Relaxed structures: R-3 CaSnF6(01-12) on Pnma LaYO3(110)

2 cells of CaSnF6(01-12) on 1 of LaYO3(110), with [01-1-1] along [001]; the film is strained by +0.8% and −0.4% in the plane and +0.4% along its normal. The learned potential PET-MAD placed the film on the substrate, for up to three pairs of terminations. DFT then relaxed up to 6 Å on each side of the interface, with the rest of the substrate held and the rest of the film rigid, and the same atoms of each slab alone.

The interface (10 Ca, 60 F, 16 La, 48 O, 10 Sn and 16 Y atoms), relaxed in r2SCAN+rVV10:
160
Lattice="5.8676 0 0 0 10.437 0 0 0 53.76" pbc="T T F"
La 0.001 0.406 7.3
O 0.98 8.805 7.622
O 3.73 0.076 7.706
O 5.114 2.582 7.985
Y 3.115 2.029 8.677
Y 0.057 7.206 8.715
O 1.216 0.8 9.227
La 2.731 9.196 9.458
O 2.197 3.803 9.566
O 4.95 5.612 9.877
O 1.75 7.033 9.939
La 0.004 3.44 10.031
O 5.052 8.65 10.047
O 4.035 1.315 10.464
Y 2.986 5.399 10.929
Y 5.862 0.146 11.094
O 1.8 9.455 11.65
O 0.74 2.078 12.002
La 0.102 7.219 12.056
O 4.045 3.841 12.223
O 1.202 5.166 12.359
La 3.013 1.761 12.545
O 3.699 6.891 12.567
O 4.741 10.002 12.883
Y 0 3.62 13.5
Y 2.934 8.839 13.5
O 1.126 7.676 14.117
O 2.17 0.339 14.439
La 2.841 5.522 14.489
O 4.741 2.061 14.671
O 1.808 3.412 14.8
O 5.104 5.134 15.031
La 5.774 10.388 14.981
O 4.06 8.234 15.353
Y 2.934 1.853 15.97
Y 0 7.071 15.97
O 1.808 5.908 16.587
O 0.764 9.008 16.909
La 0.093 3.754 16.959
O 4.06 0.294 17.14
O 1.126 1.644 17.269
O 3.697 3.366 17.501
La 3.027 8.621 17.451
O 4.741 6.466 17.823
Y 0 0.085 18.44
Y 2.934 5.303 18.44
O 1.126 4.141 19.057
La 2.841 1.986 19.429
O 2.17 7.24 19.379
O 4.741 8.963 19.61
O 1.808 10.313 19.739
La 5.774 6.853 19.921
O 5.104 1.599 19.971
O 4.06 4.698 20.293
Y 0 3.536 20.91
Y 2.934 8.754 20.91
O 1.823 2.42 21.521
La 0.092 0.183 21.892
O 0.783 5.448 21.863
O 4.138 7.194 22.045
O 1.133 8.53 22.217
La 3.06 5.144 22.392
O 3.668 10.316 22.369
O 4.751 2.979 22.794
Y 2.956 1.797 23.289
Y 0.029 6.898 23.488
O 1.117 0.697 23.978
La 2.879 8.879 24.253
O 2.059 6.646 24.374
O 4.687 5.293 24.546
O 2.215 3.51 24.738
O 5.075 8.517 24.733
La 5.721 3.21 25.012
O 4.226 1.183 25.064
Y 0.067 10.236 25.717
Y 2.901 5.277 25.824
O 2.115 9.738 26.252
La 2.835 1.441 26.839
O 0.56 1.635 26.926
F 1.124 5.284 27.147
O 3.928 3.871 27.249
F 4.54 9.886 27.598
F 2.249 7.799 28.347
F 4.856 7.364 28.562
F 4.269 1.811 29.003
F 1.912 2.902 28.964
Ca 0.825 6.208 29.147
Sn 3.704 8.863 29.121
Ca 0.465 1.161 29.198
Sn 3.727 3.763 29.183
F 2.415 10.382 29.195
F 5.512 4.415 29.719
F 2.869 5.476 29.671
F 5.225 9.736 30.022
F 3.15 8.27 30.912
F 3.504 3.19 31.057
F 0.354 7.086 31.244
F 0.398 1.946 31.299
F 4.244 0.378 32.504
F 1.093 4.816 32.525
F 4.235 5.622 32.516
F 1.102 10.038 32.519
Sn 0.081 1.193 33.084
Ca 3.017 3.8 33.084
Sn 0.081 6.412 33.084
Ca 3.017 9.019 33.084
F 1.769 2.024 33.687
F 4.94 2.789 33.66
F 1.769 7.243 33.687
F 4.94 8.007 33.66
F 5.625 0.416 34.874
F 5.625 5.635 34.874
F 2.671 4.581 35.17
F 2.671 9.8 35.17
F 3.358 2.207 36.387
F 0.66 2.971 36.357
F 3.358 7.425 36.387
F 0.66 8.189 36.357
Ca 5.284 1.191 36.96
Sn 2.348 3.803 36.96
Ca 5.284 6.41 36.96
Sn 2.348 9.021 36.96
F 1.34 0.179 37.537
F 1.34 5.398 37.537
F 4.036 4.634 37.564
F 4.036 9.852 37.564
F 2.024 3.026 38.75
F 2.024 8.244 38.75
F 4.938 1.972 39.047
F 4.938 7.19 39.047
F 2.927 0.361 40.234
F 2.927 5.58 40.234
F 5.625 4.816 40.263
F 5.625 10.034 40.263
Sn 4.615 1.193 40.837
Ca 1.683 3.8 40.836
Sn 4.615 6.412 40.837
Ca 1.683 9.019 40.836
F 0.445 2.006 41.43
F 3.598 2.78 41.407
F 0.445 7.225 41.43
F 3.598 7.998 41.407
F 4.316 0.391 42.617
F 4.316 5.609 42.617
F 1.356 4.507 42.968
F 1.356 9.726 42.968
F 5.237 2.94 44.121
F 5.237 8.159 44.121
F 2.172 2.207 44.165
F 2.172 7.426 44.165
Ca 4.041 1.138 44.668
Ca 4.041 6.357 44.668
Sn 1.071 3.748 44.781
Sn 1.071 8.966 44.781
F 0.039 0.143 45.29
F 2.764 4.645 45.347
F 0.039 5.361 45.29
F 2.764 9.863 45.347
F 0.775 2.876 46.465
F 0.775 8.094 46.465

The strained slab of R-3 CaSnF6(01-12) alone (10 Ca, 60 F and 10 Sn atoms), relaxed in r2SCAN+rVV10:
80
Lattice="5.8676 0 0 0 10.437 0 0 0 32" pbc="T T F"
F 4.669 10.282 6.69
F 2.733 5.2 6.808
F 2.364 8.104 7.164
F 4.588 2.631 7.287
F 5.063 7.725 7.57
F 1.85 2.894 7.753
Ca 0.382 1.219 8.024
Sn 3.788 9.156 8.049
Ca 1.017 6.483 8.082
F 2.387 0.115 8.237
Sn 3.46 3.983 8.177
F 5.156 5.001 8.309
F 5.192 10.014 9.146
F 2.431 5.24 9.319
F 3.17 8.32 9.734
F 3.674 3.001 9.87
F 0.431 1.937 10.143
F 0.4 7.145 10.139
F 4.208 0.416 11.438
F 4.251 5.61 11.359
F 1.094 10.024 11.407
F 1.031 4.749 11.492
Sn 0.085 1.188 11.944
Ca 3.021 3.796 11.944
Sn 0.085 6.407 11.944
Ca 3.021 9.014 11.944
F 1.773 2.019 12.547
F 4.944 2.784 12.52
F 1.773 7.238 12.547
F 4.944 8.002 12.52
F 5.629 0.412 13.734
F 5.629 5.63 13.734
F 2.675 4.576 14.03
F 2.675 9.795 14.03
F 3.362 2.202 15.247
F 0.664 2.966 15.217
F 3.362 7.42 15.247
F 0.664 8.184 15.217
Ca 5.288 1.186 15.82
Sn 2.352 3.798 15.82
Ca 5.288 6.405 15.82
Sn 2.352 9.016 15.82
F 1.344 0.174 16.396
F 4.04 4.629 16.424
F 1.344 5.393 16.396
F 4.04 9.847 16.424
F 2.028 3.021 17.61
F 2.028 8.239 17.61
F 4.942 1.967 17.907
F 4.942 7.186 17.907
F 2.931 0.357 19.093
F 5.629 4.811 19.123
F 2.931 5.575 19.093
F 5.629 10.029 19.123
Sn 4.619 1.188 19.697
Ca 1.688 3.796 19.696
Sn 4.619 6.407 19.697
Ca 1.688 9.014 19.696
F 0.45 2.001 20.29
F 3.603 2.775 20.267
F 0.45 7.22 20.29
F 3.603 7.993 20.267
F 4.321 0.386 21.476
F 4.321 5.604 21.476
F 1.36 4.503 21.828
F 1.36 9.721 21.828
F 2.176 2.202 23.025
F 5.241 2.935 22.981
F 2.176 7.421 23.025
F 5.241 8.154 22.981
Ca 4.045 1.133 23.528
Ca 4.045 6.352 23.528
Sn 1.075 3.743 23.64
Sn 1.075 8.961 23.64
F 0.043 0.138 24.15
F 2.768 4.64 24.207
F 0.043 5.356 24.15
F 2.768 9.858 24.207
F 0.779 2.871 25.324
F 0.779 8.089 25.324
